Relaxed crystal structures

NbWS5 (P63mc), relaxed in r2SCAN+rVV10:
{"group": "P6_3mc", "cell": {"a": 3.256, "c": 28.365}, "sites": [["Nb", "2b", "1/3", "2/3", 0], ["W", "2a", 0, 0, 0.2147], ["S", "2a", 0, 0, 0.0555], ["S", "2a", 0, 0, 0.3739], ["S", "2a", 0, 0, 0.444], ["S", "2b", "1/3", "2/3", 0.1607], ["S", "2b", "1/3", "2/3", 0.2688]]}

NbWS5 (P21), relaxed in r2SCAN+rVV10:
{"group": "P2_1", "cell": {"a": 6.571, "b": 5.288, "c": 15.595, "beta": 90.24}, "sites": [["Nb", "2a", 0.0998, 0, 0.0876], ["Nb", "2a", 0.3504, 0.5, 0.916], ["W", "2a", 0.1252, 0.3336, 0.5], ["W", "2a", 0.3752, 0.8332, 0.5], ["S", "2a", 0.1173, 0.5, 0.0399], ["S", "2a", 0.1244, 0.9954, 0.3997], ["S", "2a", 0.126, 0.9955, 0.5998], ["S", "2a", 0.1277, 0.3093, 0.8027], ["S", "2a", 0.1278, 0.6909, 0.8028], ["S", "2a", 0.3678, 0, 0.9706], ["S", "2a", 0.374, 0.4955, 0.3998], ["S", "2a", 0.3763, 0.4952, 0.6003], ["S", "2a", 0.3781, 0.191, 0.1825], ["S", "2a", 0.3781, 0.8096, 0.1827]]}

NbWS5 (P1), relaxed in r2SCAN+rVV10:
{"group": "P1", "cell": {"a": 8.399, "b": 10.803, "c": 15.861, "alpha": 90.45, "beta": 89.78, "gamma": 71.68}, "sites": [["Nb", "1a", 0, 0, 0.588], ["Nb", "1a", 0.4229, 0.7857, 0.5923], ["Nb", "1a", 0.7827, 0.6125, 0.5913], ["Nb", "1a", 0.2214, 0.3887, 0.5891], ["Nb", "1a", 0.5805, 0.2094, 0.5941], ["Nb", "1a", 0.3233, 0.0832, 0.4193], ["Nb", "1a", 0.8847, 0.3071, 0.4215], ["Nb", "1a", 0.5256, 0.4864, 0.4166], ["Nb", "1a", 0.1059, 0.6956, 0.4227], ["Nb", "1a", 0.6831, 0.9097, 0.4184], ["S", "1a", 0.2131, 0.8901, 0.4759], ["S", "1a", 0.604, 0.6983, 0.4685], ["S", "1a", 0.0001, 0.4996, 0.4787], ["S", "1a", 0.4106, 0.2923, 0.4688], ["S", "1a", 0.7899, 0.106, 0.4755], ["S", "1a", 0.1058, 0.196, 0.5319], ["S", "1a", 0.6954, 0.4034, 0.5418], ["S", "1a", 0.3162, 0.5896, 0.5352], ["S", "1a", 0.8929, 0.8056, 0.5348], ["S", "1a", 0.502, -0.0026, 0.5421], ["S", "1a", 0.2445, 0.9733, 0.6875], ["S", "1a", 0.1623, 0.8168, 0.6864], ["S", "1a", 0.6423, 0.7795, 0.7013], ["S", "1a", 0.5644, 0.6209, 0.7008], ["S", "1a", 0.0443, 0.5799, 0.6831], ["S", "1a", 0.96, 0.4248, 0.6837], ["S", "1a", 0.4342, 0.3775, 0.7023], ["S", "1a", 0.3503, 0.2219, 0.6981], ["S", "1a", 0.8396, 0.1844, 0.6869], ["S", "1a", 0.7575, 0.028, 0.6921], ["S", "1a", 0.1461, 0.2708, 0.3268], ["S", "1a", 0.0615, 0.1159, 0.3276], ["S", "1a", 0.7553, 0.4736, 0.3121], ["S", "1a", 0.6717, 0.3179, 0.3086], ["S", "1a", 0.3481, 0.6677, 0.3187], ["S", "1a", 0.2667, 0.5111, 0.3239], ["S", "1a", 0.9439, 0.879, 0.3247], ["S", "1a", 0.8619, 0.7224, 0.3227], ["S", "1a", 0.5419, 0.0745, 0.3099], ["S", "1a", 0.4635, 0.9162, 0.3093], ["W", "1a", 0.046, 0.0135, 0.0064], ["W", "1a", 0.4458, 0.9137, 0.0059], ["W", "1a", 0.846, 0.8132, 0.0048], ["W", "1a", 0.2456, 0.7137, 0.0045], ["W", "1a", 0.6455, 0.6137, 0.0037], ["W", "1a", 0.0457, 0.5134, 0.0042], ["W", "1a", 0.4455, 0.4137, 0.0047], ["W", "1a", 0.8458, 0.3135, 0.0056], ["W", "1a", 0.2458, 0.2136, 0.0065], ["W", "1a", 0.6462, 0.1133, 0.0068], ["S", "1a", 0.2453, 0.0475, 0.1055], ["S", "1a", 0.6464, 0.946, 0.1046], ["S", "1a", 0.0455, 0.8463, 0.1041], ["S", "1a", 0.4452, 0.7467, 0.1035], ["S", "1a", 0.8444, 0.6469, 0.1029], ["S", "1a", 0.244, 0.548, 0.103], ["S", "1a", 0.6434, 0.449, 0.1029], ["S", "1a", 0.0439, 0.349, 0.1044], ["S", "1a", 0.4445, 0.2489, 0.1052], ["S", "1a", 0.8452, 0.1479, 0.1056], ["S", "1a", 0.2471, 0.0453, 0.9076], ["S", "1a", 0.6467, 0.9457, 0.907], ["S", "1a", 0.0468, 0.846, 0.9063], ["S", "1a", 0.4461, 0.7464, 0.9058], ["S", "1a", 0.8476, 0.6448, 0.905], ["S", "1a", 0.2476, 0.5446, 0.9052], ["S", "1a", 0.6479, 0.4435, 0.9054], ["S", "1a", 0.0482, 0.3432, 0.9064], ["S", "1a", 0.4484, 0.2432, 0.9078], ["S", "1a", 0.8474, 0.144, 0.9077]]}

NbWS4 (Pmma), relaxed in r2SCAN+rVV10:
{"group": "Pmma", "cell": {"a": 12.281, "b": 3.26, "c": 5.656}, "sites": [["Nb", "2e", 0.25, 0, 0.1736], ["W", "2f", 0.25, 0.5, 0.663], ["S", "4i", 0.1257, 0, 0.8288], ["S", "4j", 0.1225, 0.5, 0.3396]]}

NbWS5 (P21/m), relaxed in r2SCAN+rVV10:
{"group": "P2_1/m", "cell": {"a": 9.01, "b": 3.306, "c": 9.798, "beta": 112.94}, "sites": [["Nb", "2e", 0.2139, 0.25, 0.1357], ["W", "2e", 0.0405, 0.75, 0.4074], ["S", "2e", 1.0056, 0.75, 0.136], ["S", "2e", 0.3416, 0.75, 0.0201], ["S", "2e", 0.4413, 0.75, 0.2462], ["S", "2e", 0.2469, 0.25, 0.4097], ["S", "2e", 0.8294, 0.25, 0.3283]]}

NbS3 (P21/m), relaxed in r2SCAN+rVV10:
{"group": "P2_1/m", "cell": {"a": 9.334, "b": 3.376, "c": 11.648, "beta": 124.57}, "sites": [["Nb", "2e", 0.2134, 0.25, 0.1703], ["Nb", "2e", 0.9297, 0.75, 0.306], ["S", "2e", 0.977, 0.75, 0.0986], ["S", "2e", 0.3805, 0.75, 0.1293], ["S", "2e", 0.4301, 0.75, 0.3345], ["S", "2e", 0.1665, 0.25, 0.3672], ["S", "2e", 0.7188, 0.25, 0.1367], ["S", "2e", 0.8424, 0.25, 0.4146]]}

NbWS5 (P21/m), relaxed in r2SCAN+rVV10:
{"group": "P2_1/m", "cell": {"a": 10.057, "b": 3.28, "c": 30.954, "beta": 118.71}, "sites": [["Nb", "2e", 0.2079, 0.25, 0.0205], ["Nb", "2e", 0.254, 0.75, 0.1471], ["Nb", "2e", 0.8215, 0.75, 0.4416], ["W", "2e", 0.1809, 0.25, 0.2251], ["W", "2e", 0.1213, 0.75, 0.3019], ["W", "2e", 0.0767, 0.25, 0.3847], ["S", "2e", 0.0774, 0.75, 0.0486], ["S", "2e", 0.2372, 0.75, 0.9631], ["S", "2e", 0.4129, 0.75, 0.0334], ["S", "2e", 0.3709, 0.25, 0.1145], ["S", "2e", 0.4005, 0.25, 0.2128], ["S", "2e", 0.0549, 0.25, 0.1366], ["S", "2e", 0.3321, 0.75, 0.2865], ["S", "2e", -0.0121, 0.75, 0.2135], ["S", "2e", 0.2745, 0.25, 0.3627], ["S", "2e", 0.9348, 0.25, 0.2947], ["S", "2e", 0.2483, 0.75, 0.4411], ["S", "2e", 0.8736, 0.75, 0.3674], ["S", "2e", 0.0295, 0.25, 0.4629], ["S", "2e", 0.658, 0.25, 0.456], ["S", "2e", 0.6308, 0.25, 0.3849]]}

NbWS5 (Pm), relaxed in r2SCAN+rVV10:
{"group": "Pm", "cell": {"a": 9.767, "b": 3.277, "c": 30.704, "beta": 123.58}, "sites": [["Nb", "1b", 0.8124, 0.5, 0.9369], ["Nb", "1a", 0.2113, 0, 0.0634], ["Nb", "1b", 0.9354, 0.5, 0.1156], ["Nb", "1a", 0.0193, 0, 0.2539], ["Nb", "1b", 0.4639, 0.5, 0.3043], ["Nb", "1a", 0.5222, 0, 0.4349], ["W", "1b", 0.4226, 0.5, 0.5066], ["W", "1a", 0.3198, 0, 0.5728], ["W", "1b", 0.2198, 0.5, 0.6399], ["W", "1a", 0.133, 0, 0.7104], ["W", "1b", 0.0762, 0.5, 0.7881], ["W", "1a", 0.0568, 0, 0.8764], ["S", "1b", 0.671, 0.5, 0.5068], ["S", "1b", 0.3045, 0.5, 0.4146], ["S", "1a", 0.5704, 0, 0.5754], ["S", "1a", 0.2073, 0, 0.4811], ["S", "1b", 0.4685, 0.5, 0.6417], ["S", "1b", 0.1041, 0.5, 0.5478], ["S", "1a", 0.3743, 0, 0.7081], ["S", "1a", 0.006, 0, 0.6176], ["S", "1b", 0.2978, 0.5, 0.7767], ["S", "1b", 0.9242, 0.5, 0.6938], ["S", "1a", 0.2505, 0, 0.8529], ["S", "1a", 0.8804, 0, 0.7797], ["S", "1b", 0.2513, 0.5, 0.9367], ["S", "1b", 0.8445, 0.5, 0.8583], ["S", "1a", 0.0359, 0, 0.9615], ["S", "1a", 0.6467, 0, 0.951], ["S", "1a", 0.6072, 0, 0.8753], ["S", "1b", 0.9873, 0.5, 0.0375], ["S", "1b", 0.3806, 0.5, 0.05], ["S", "1b", 0.4281, 0.5, 0.1246], ["S", "1a", 0.1626, 0, 0.1389], ["S", "1a", 0.7405, 0, 0.0506], ["S", "1a", 0.8337, 0, 0.1538], ["S", "1b", 0.1512, 0.5, 0.2266], ["S", "1b", -0.0053, 0.5, 0.3119], ["S", "1b", 0.7985, 0.5, 0.2355], ["S", "1a", 0.3292, 0, 0.3301], ["S", "1a", 0.4823, 0, 0.2452], ["S", "1a", 0.6828, 0, 0.3213], ["S", "1b", 0.6502, 0.5, 0.406]]}

NbWS5 (Pm), relaxed in r2SCAN+rVV10:
{"group": "Pm", "cell": {"a": 9.672, "b": 3.277, "c": 52.953, "beta": 127.17}, "sites": [["Nb", "1b", 0.7954, 0.5, 0.9617], ["Nb", "1a", 0.2315, 0, 0.0381], ["Nb", "1b", 0.969, 0.5, 0.0705], ["Nb", "1a", 0.1075, 0, 0.1557], ["Nb", "1b", 0.5555, 0.5, 0.1821], ["Nb", "1a", 0.6892, 0, 0.2673], ["Nb", "1b", 0.4048, 0.5, 0.2964], ["Nb", "1a", 0.8283, 0, 0.3754], ["Nb", "1b", 0.5489, 0.5, 0.4036], ["Nb", "1a", 0.6714, 0, 0.4874], ["W", "1b", 0.6032, 0.5, 0.5326], ["W", "1a", 0.5234, 0, 0.5739], ["W", "1b", 0.441, 0.5, 0.6149], ["W", "1a", 0.36, 0, 0.6561], ["W", "1b", 0.2796, 0.5, 0.6974], ["W", "1a", 0.1986, 0, 0.7386], ["W", "1b", 0.1202, 0.5, 0.78], ["W", "1a", 0.0538, 0, 0.8232], ["W", "1b", 0.0178, 0.5, 0.8705], ["W", "1a", 0.0227, 0, 0.9243], ["S", "1a", 0.0265, 0, 0.9763], ["S", "1a", 0.6325, 0, 0.9705], ["S", "1a", 0.5729, 0, 0.9246], ["S", "1b", 0.9992, 0.5, 0.0226], ["S", "1b", 0.3973, 0.5, 0.0296], ["S", "1b", 0.4669, 0.5, 0.075], ["S", "1a", 0.2027, 0, 0.0838], ["S", "1a", 0.7549, 0, 0.0314], ["S", "1a", 0.883, 0, 0.0948], ["S", "1b", 0.2212, 0.5, 0.137], ["S", "1b", 0.1146, 0.5, 0.1925], ["S", "1b", 0.886, 0.5, 0.1466], ["S", "1a", 0.4402, 0, 0.2004], ["S", "1a", 0.5497, 0, 0.1454], ["S", "1a", 0.777, 0, 0.1911], ["S", "1b", 0.454, 0.5, 0.2529], ["S", "1b", 0.8966, 0.5, 0.3068], ["S", "1b", 0.7776, 0.5, 0.2431], ["S", "1a", 0.6427, 0, 0.3141], ["S", "1a", 0.236, 0, 0.304], ["S", "1a", 0.1811, 0, 0.2578], ["S", "1b", 0.5918, 0.5, 0.3574], ["S", "1b", 0.0084, 0.5, 0.3705], ["S", "1b", 0.0498, 0.5, 0.414], ["S", "1a", 0.7901, 0, 0.4196], ["S", "1a", 0.3371, 0, 0.363], ["S", "1a", 0.45, 0, 0.4254], ["S", "1b", 0.7767, 0.5, 0.467], ["S", "1b", 0.8488, 0.5, 0.5309], ["S", "1b", 0.4487, 0.5, 0.4762], ["S", "1a", 0.7724, 0, 0.574], ["S", "1a", 0.3818, 0, 0.5181], ["S", "1b", 0.6912, 0.5, 0.6156], ["S", "1b", 0.3008, 0.5, 0.559], ["S", "1a", 0.6094, 0, 0.6566], ["S", "1a", 0.219, 0, 0.6002], ["S", "1b", 0.5289, 0.5, 0.6979], ["S", "1b", 0.1383, 0.5, 0.6415], ["S", "1a", 0.4486, 0, 0.7392], ["S", "1a", 0.0576, 0, 0.6827], ["S", "1b", 0.3687, 0.5, 0.7802], ["S", "1b", 0.9765, 0.5, 0.7241], ["S", "1a", 0.295, 0, 0.8213], ["S", "1a", 0.8995, 0, 0.7669], ["S", "1b", 0.2378, 0.5, 0.8633], ["S", "1b", 0.8393, 0.5, 0.8133], ["S", "1a", 0.2101, 0, 0.9097], ["S", "1a", 0.8187, 0, 0.8657], ["S", "1b", 0.235, 0.5, 0.9607], ["S", "1b", 0.8047, 0.5, 0.9137]]}

NbWS5 (Pm), relaxed in r2SCAN+rVV10:
{"group": "Pm", "cell": {"a": 9.815, "b": 3.27, "c": 50.932, "beta": 124.66}, "sites": [["Nb", "1b", 0.8065, 0.5, 0.9612], ["Nb", "1a", 0.2132, 0, 0.038], ["Nb", "1b", 0.9564, 0.5, 0.0715], ["Nb", "1a", 0.3601, 0, 0.1504], ["Nb", "1b", 0.0934, 0.5, 0.182], ["Nb", "1a", 0.4962, 0, 0.261], ["Nb", "1b", 0.2189, 0.5, 0.2909], ["Nb", "1a", 0.3129, 0, 0.3755], ["Nb", "1b", 0.7592, 0.5, 0.4064], ["Nb", "1a", 0.8268, 0, 0.486], ["W", "1b", 0.7336, 0.5, 0.53], ["W", "1a", 0.6377, 0, 0.5708], ["W", "1b", 0.5433, 0.5, 0.6118], ["W", "1a", 0.4513, 0, 0.6533], ["W", "1b", 0.3593, 0.5, 0.6948], ["W", "1a", 0.2662, 0, 0.736], ["W", "1b", 0.1754, 0.5, 0.7776], ["W", "1a", 0.0965, 0, 0.821], ["W", "1b", 0.0469, 0.5, 0.8686], ["W", "1a", 0.0375, 0, 0.9229], ["S", "1a", 0.0282, 0, 0.9762], ["S", "1a", 0.6302, 0, 0.9674], ["S", "1a", 0.5906, 0, 0.9237], ["S", "1b", 0.9869, 0.5, 0.0237], ["S", "1b", 0.3713, 0.5, 0.0271], ["S", "1b", 0.4402, 0.5, 0.0737], ["S", "1a", 0.1858, 0, 0.0875], ["S", "1a", 0.7865, 0, 0.0795], ["S", "1a", 0.7314, 0, 0.0347], ["S", "1b", 0.1317, 0.5, 0.134], ["S", "1b", 0.5297, 0.5, 0.1425], ["S", "1b", 0.5853, 0.5, 0.1873], ["S", "1a", 0.3241, 0, 0.1979], ["S", "1a", 0.9302, 0, 0.1917], ["S", "1a", 0.8735, 0, 0.1447], ["S", "1b", 0.2691, 0.5, 0.2433], ["S", "1b", 0.679, 0.5, 0.2563], ["S", "1b", 0.7136, 0.5, 0.2995], ["S", "1a", 0.4467, 0, 0.3056], ["S", "1a", 0.0197, 0, 0.2509], ["S", "1a", 0.12, 0, 0.3142], ["S", "1b", 0.4419, 0.5, 0.3588], ["S", "1b", 0.2926, 0.5, 0.4111], ["S", "1b", 0.092, 0.5, 0.3646], ["S", "1a", 0.6266, 0, 0.4221], ["S", "1a", 0.775, 0, 0.3704], ["S", "1a", -0.021, 0, 0.4167], ["S", "1b", 0.952, 0.5, 0.4684], ["S", "1b", -0.0194, 0.5, 0.53], ["S", "1b", 0.6088, 0.5, 0.4738], ["S", "1a", 0.8863, 0, 0.572], ["S", "1a", 0.5177, 0, 0.5147], ["S", "1b", 0.7907, 0.5, 0.6129], ["S", "1b", 0.4218, 0.5, 0.5555], ["S", "1a", 0.6975, 0, 0.654], ["S", "1a", 0.3284, 0, 0.597], ["S", "1b", 0.6057, 0.5, 0.6955], ["S", "1b", 0.2365, 0.5, 0.6385], ["S", "1a", 0.5135, 0, 0.737], ["S", "1a", 0.1441, 0, 0.6798], ["S", "1b", 0.4213, 0.5, 0.7781], ["S", "1b", 0.0508, 0.5, 0.7213], ["S", "1a", 0.3354, 0, 0.8192], ["S", "1a", 0.9612, 0, 0.7642], ["S", "1b", 0.2665, 0.5, 0.8615], ["S", "1b", 0.8876, 0.5, 0.811], ["S", "1a", 0.2259, 0, 0.908], ["S", "1a", 0.8524, 0, 0.8639], ["S", "1b", 0.2371, 0.5, 0.9594], ["S", "1b", 0.8263, 0.5, 0.9127]]}

NbWS5 (P-1), relaxed in r2SCAN+rVV10:
{"group": "P-1", "cell": {"a": 6.575, "b": 5.285, "c": 30.959, "alpha": 88.86, "beta": 90.07, "gamma": 90}, "sites": [["Nb", "2i", 0.102, 0.6161, 0.1915], ["Nb", "2i", 0.6521, 0.6161, 0.1896], ["Nb", "2i", 0.904, 0.1264, 0.103], ["Nb", "2i", 0.3538, 0.1269, 0.105], ["S", "2i", 0.8737, 0.8005, 0.2466], ["S", "2i", 0.8739, 0.4188, 0.2467], ["S", "2i", 0.3798, 0.8018, 0.2392], ["S", "2i", 0.3798, 0.4202, 0.2394], ["S", "2i", 0.8861, 0.6232, 0.1272], ["S", "2i", 0.3709, 0.6229, 0.1326], ["S", "2i", 0.1325, 0.3188, 0.0469], ["S", "2i", 0.1332, 0.9366, 0.0488], ["S", "2i", 0.626, 0.322, 0.0551], ["S", "2i", 0.6253, 0.9402, 0.0557], ["S", "2i", 0.1197, 0.1193, 0.1674], ["S", "2i", 0.6351, 0.1196, 0.162], ["W", "2i", 0.1246, 0.9253, 0.3991], ["W", "2i", 0.6242, 0.9253, 0.3991], ["W", "2i", 0.3744, 0.4252, 0.3992], ["W", "2i", 0.8744, 0.4256, 0.3991], ["S", "2i", 0.1245, 0.593, 0.3486], ["S", "2i", 0.6238, 0.593, 0.3486], ["S", "2i", 0.3741, 0.0932, 0.3486], ["S", "2i", 0.8741, 0.0932, 0.3489], ["S", "2i", 0.1247, 0.5814, 0.4496], ["S", "2i", 0.6247, 0.5814, 0.4496], ["S", "2i", 0.3747, 0.0813, 0.4496], ["S", "2i", 0.8747, 0.0815, 0.4496]]}

NbWS5 (Pm), relaxed in r2SCAN+rVV10:
{"group": "Pm", "cell": {"a": 15.861, "b": 3.259, "c": 16.313, "beta": 88.98}, "sites": [["Nb", "1a", 0.0834, 0, 0.0846], ["Nb", "1b", 0.9269, 0.5, 0.9161], ["Nb", "1b", 0.8884, 0.5, 0.2221], ["Nb", "1a", 0.1218, 0, 0.7784], ["Nb", "1a", 0.8976, 0, 0.4807], ["Nb", "1b", 0.1131, 0.5, 0.52], ["S", "1b", 0.9655, 0.5, 0.071], ["S", "1a", 0.0448, 0, 0.9296], ["S", "1b", 0.1946, 0.5, 0.0358], ["S", "1a", 0.8158, 0, 0.965], ["S", "1b", 0.1728, 0.5, 0.1615], ["S", "1a", 0.8374, 0, 0.8392], ["S", "1a", 0.0079, 0, 0.2264], ["S", "1b", 1.0023, 0.5, 0.7741], ["S", "1a", 0.8088, 0, 0.1439], ["S", "1b", 0.2014, 0.5, 0.8567], ["S", "1a", 0.8369, 0, 0.327], ["S", "1b", 0.1736, 0.5, 0.6737], ["S", "1b", 0.9939, 0.5, 0.4161], ["S", "1a", 0.0167, 0, 0.5846], ["S", "1b", 0.8432, 0.5, 0.5882], ["S", "1a", 0.1675, 0, 0.4126], ["S", "1b", 0.7782, 0.5, 0.4817], ["S", "1a", 0.2325, 0, 0.519], ["W", "1a", 0.5071, 0, 0.1952], ["W", "1b", 0.5077, 0.5, 0.3613], ["W", "1a", 0.5056, 0, 0.5287], ["W", "1b", 0.5029, 0.5, 0.6964], ["W", "1a", 0.5035, 0, 0.8624], ["W", "1b", 0.5051, 0.5, 0.0289], ["S", "1a", 0.4075, 0, 0.0863], ["S", "1b", 0.4093, 0.5, 0.2518], ["S", "1a", 0.4098, 0, 0.4169], ["S", "1b", 0.4072, 0.5, 0.5848], ["S", "1a", 0.4045, 0, 0.7526], ["S", "1b", 0.4062, 0.5, 0.9198], ["S", "1a", 0.6035, 0, 0.0808], ["S", "1b", 0.6059, 0.5, 0.2478], ["S", "1a", 0.6046, 0, 0.4154], ["S", "1b", 0.6018, 0.5, 0.5841], ["S", "1a", 0.6012, 0, 0.749], ["S", "1b", 0.6022, 0.5, 0.9147]]}

NbWS5 (Pm), relaxed in r2SCAN+rVV10:
{"group": "Pm", "cell": {"a": 15.705, "b": 3.257, "c": 16.536, "beta": 87.74}, "sites": [["Nb", "1a", 0.0834, 0, 0.0846], ["Nb", "1b", 0.922, 0.5, 0.9222], ["W", "1b", 0.8887, 0.5, 0.2187], ["Nb", "1a", 0.1184, 0, 0.7822], ["Nb", "1a", 0.9005, 0, 0.4781], ["Nb", "1b", 0.1145, 0.5, 0.5248], ["S", "1b", 0.9629, 0.5, 0.0754], ["S", "1a", 0.0413, 0, 0.9335], ["S", "1b", 0.1952, 0.5, 0.0334], ["S", "1a", 0.8098, 0, 0.9728], ["S", "1b", 0.1739, 0.5, 0.158], ["S", "1a", 0.8312, 0, 0.8488], ["S", "1a", 0.0073, 0, 0.2261], ["S", "1b", -0.0027, 0.5, 0.7805], ["S", "1a", 0.8045, 0, 0.1513], ["S", "1b", 0.1992, 0.5, 0.8573], ["S", "1a", 0.8451, 0, 0.3226], ["S", "1b", 0.169, 0.5, 0.6774], ["S", "1b", 1.0009, 0.5, 0.4174], ["S", "1a", 0.0134, 0, 0.5859], ["S", "1b", 0.8394, 0.5, 0.5817], ["S", "1a", 0.1743, 0, 0.4206], ["S", "1b", 0.7796, 0.5, 0.4748], ["S", "1a", 0.2346, 0, 0.5274], ["Nb", "1a", 0.505, 0, 0.1983], ["W", "1b", 0.5065, 0.5, 0.3655], ["W", "1a", 0.5061, 0, 0.5313], ["W", "1b", 0.5042, 0.5, 0.697], ["W", "1a", 0.5039, 0, 0.8611], ["W", "1b", 0.504, 0.5, 0.027], ["S", "1a", 0.4057, 0, 0.0859], ["S", "1b", 0.4055, 0.5, 0.2599], ["S", "1a", 0.409, 0, 0.4236], ["S", "1b", 0.4072, 0.5, 0.5892], ["S", "1a", 0.4047, 0, 0.7544], ["S", "1b", 0.4059, 0.5, 0.9196], ["S", "1a", 0.602, 0, 0.0778], ["S", "1b", 0.6056, 0.5, 0.2512], ["S", "1a", 0.6044, 0, 0.4166], ["S", "1b", 0.6035, 0.5, 0.5836], ["S", "1a", 0.6032, 0, 0.7474], ["S", "1b", 0.6024, 0.5, 0.9121]]}

NbS3 (P21/m), relaxed in r2SCAN+rVV10:
{"group": "P2_1/m", "cell": {"a": 9.587, "b": 3.356, "c": 14.964, "beta": 109.96}, "sites": [["Nb", "2e", 0.1428, 0.25, 0.1186], ["Nb", "2e", 0.8089, 0.75, 0.2036], ["Nb", "2e", 0.7979, 0.25, 0.4595], ["S", "2e", 0.9371, 0.75, 0.0645], ["S", "2e", 0.3296, 0.75, 0.1015], ["S", "2e", 0.3021, 0.75, 0.2342], ["S", "2e", 0.0188, 0.25, 0.2473], ["S", "2e", 0.6693, 0.25, 0.0857], ["S", "2e", 0.6803, 0.25, 0.2764], ["S", "2e", 0.9444, 0.75, 0.4053], ["S", "2e", 0.7418, 0.75, 0.5691], ["S", "2e", 0.5916, 0.75, 0.432]]}

NbWS5 (Pmn21), relaxed in r2SCAN+rVV10:
{"group": "Pmn2_1", "cell": {"a": 3.271, "b": 16.253, "c": 16.125}, "sites": [["Nb", "2a", 0, 0.0905, 0], ["Nb", "2a", 0, 0.8907, 0.2548], ["Nb", "2a", 0, 0.8868, 0.7418], ["W", "2a", 0, 0.4975, 0.6083], ["W", "2a", 0, 0.5003, 0.2752], ["W", "2a", 0, 0.5022, 0.9425], ["S", "2a", 0, 0.0252, 0.1674], ["S", "2a", 0, 0.0207, 0.4999], ["S", "2a", 0, 0.0209, 0.8282], ["S", "2a", 0, 0.1531, 0.3543], ["S", "2a", 0, 0.1503, 0.6426], ["S", "2a", 0, 0.2293, 0.253], ["S", "2a", 0, 0.2254, 0.7451], ["S", "2a", 0, 0.4013, 0.4963], ["S", "2a", 0, 0.4053, 0.8319], ["S", "2a", 0, 0.4065, 0.1615], ["S", "2a", 0, 0.5937, 0.4968], ["S", "2a", 0, 0.5962, 0.8288], ["S", "2a", 0, 0.5976, 0.1638], ["S", "2a", 0, 0.8344, 0.4082], ["S", "2a", 0, 0.831, 0.5891]]}
